Relaxed structures: Fm-3m NaCl(100) on P4/nmm TmOI(001)

1 cell of NaCl(100) on 1 of TmOI(001), with [01-1] along [100]; the film is strained by −1.8% and −1.8% in the plane and +1.0% along its normal. The learned potential PET-MAD placed the film on the substrate, for up to three pairs of terminations. DFT then relaxed up to 6 Å on each side of the interface, with the rest of the substrate held and the rest of the film rigid, and the same atoms of each slab alone.

The interface (7 Cl, 4 I, 7 Na, 4 O and 4 Tm atoms), relaxed in r2SCAN+rVV10:
26
Lattice="3.8527 0 0 0 3.8527 0 0 0 50.4" pbc="T T F"
I 1.925 3.851 7.477
Tm 0.001 1.924 9.398
O 1.927 1.925 10.513
O 0.001 3.851 10.513
Tm 1.926 0 11.625
I 0 1.926 13.517
I 1.926 0 16.754
Tm 3.851 1.928 18.657
O 3.851 0.002 19.716
O 1.925 1.928 19.716
Tm 1.925 0.002 20.776
I 3.85 1.929 22.662
Cl 1.887 0.022 25.952
Na 3.812 1.948 26.066
Na 1.885 0.026 28.792
Cl 3.811 1.952 28.826
Cl 1.882 0.027 31.623
Na 3.808 1.954 31.623
Na 1.882 0.027 34.425
Cl 3.808 1.954 34.425
Cl 1.882 0.027 37.228
Na 3.808 1.954 37.228
Na 1.892 0.032 40.047
Cl 3.813 1.954 40.015
Na 3.812 1.953 42.773
Cl 1.885 0.026 42.886

The strained slab of Fm-3m NaCl(100) alone (7 Cl and 7 Na atoms), relaxed in r2SCAN+rVV10:
14
Lattice="3.8527 0 0 0 3.8527 0 0 0 30.24" pbc="T T F"
Cl 1.876 0.021 6.662
Na 3.799 1.944 6.781
Na 1.882 0.024 9.483
Cl 3.806 1.953 9.523
Cl 1.876 0.032 12.315
Na 3.802 1.958 12.315
Na 1.876 0.032 15.117
Cl 3.802 1.958 15.117
Cl 1.876 0.032 17.919
Na 3.802 1.958 17.919
Na 1.886 0.036 20.738
Cl 3.806 1.958 20.707
Na 3.805 1.957 23.465
Cl 1.879 0.03 23.578
